Relaxed structures: F-43m BN(110) on Pbcn Rh2O3(001)

4 cells of BN(110) on 1 of Rh2O3(001), with [1-10] along [010]; the film is strained by +1.4% and +0.3% in the plane and +0.1% along its normal. The learned potential PET-MAD placed the film on the substrate, for up to three pairs of terminations. DFT then relaxed up to 6 Å on each side of the interface, with the rest of the substrate held and the rest of the film rigid, and the same atoms of each slab alone.

The strained slab of F-43m BN(110) alone (44 B and 44 N atoms), relaxed in r2SCAN+rVV10:
88
Lattice="5.1769 0 0 0 7.2436 0 0 0 25.92" pbc="T T F"
N 1.344 1.975 6.593
N 3.93 1.974 6.596
N 1.339 5.594 6.599
N 3.928 5.596 6.594
B 0.049 1.319 6.798
B 2.636 1.317 6.801
B 0.044 4.937 6.803
B 2.634 4.938 6.801
N 0.046 0.208 7.823
N 2.634 0.206 7.825
B 1.342 2.946 7.803
B 3.929 2.949 7.804
N 0.048 3.825 7.828
N 2.635 3.826 7.824
B 1.34 6.57 7.807
B 3.929 6.572 7.801
B 0.048 1.134 9.148
B 2.639 1.135 9.147
N 1.343 2.034 9.138
N 3.933 2.036 9.138
B 0.051 4.757 9.148
B 2.636 4.755 9.146
N 1.345 5.657 9.141
N 3.931 5.656 9.135
N 0.048 0.217 10.406
N 2.637 0.217 10.406
B 1.343 2.934 10.406
B 3.931 2.934 10.406
N 0.048 3.839 10.406
N 2.637 3.839 10.406
B 1.343 6.556 10.406
B 3.931 6.556 10.406
B 0.049 1.123 11.683
B 2.637 1.123 11.683
N 1.342 2.028 11.683
N 3.931 2.028 11.683
B 0.049 4.745 11.683
B 2.637 4.745 11.683
N 1.342 5.65 11.683
N 3.931 5.65 11.683
N 0.048 0.217 12.961
N 2.637 0.217 12.961
B 1.343 2.934 12.96
B 3.931 2.934 12.96
N 0.048 3.839 12.961
N 2.637 3.839 12.961
B 1.343 6.556 12.96
B 3.931 6.556 12.96
B 0.049 1.123 14.238
B 2.637 1.123 14.238
N 1.342 2.028 14.238
N 3.931 2.028 14.238
B 0.049 4.745 14.238
B 2.637 4.745 14.238
N 1.342 5.65 14.238
N 3.931 5.65 14.238
N 0.048 0.217 15.515
N 2.637 0.217 15.515
B 1.343 2.934 15.515
B 3.931 2.934 15.515
N 0.048 3.839 15.515
N 2.637 3.839 15.515
B 1.343 6.556 15.515
B 3.931 6.556 15.515
B 0.046 1.127 16.766
B 2.635 1.127 16.766
N 1.34 2.029 16.782
N 3.928 2.029 16.782
B 0.046 4.749 16.766
B 2.635 4.749 16.766
N 1.34 5.651 16.782
N 3.928 5.651 16.782
N 0.044 0.195 18.092
N 2.633 0.195 18.092
B 1.339 2.938 18.107
B 3.928 2.938 18.107
N 0.044 3.817 18.092
N 2.633 3.817 18.092
B 1.339 6.56 18.107
B 3.928 6.56 18.107
B 0.044 1.316 19.108
B 2.633 1.316 19.108
B 0.044 4.938 19.108
B 2.633 4.938 19.108
N 1.339 1.964 19.322
N 3.927 1.964 19.322
N 1.339 5.586 19.322
N 3.927 5.586 19.322
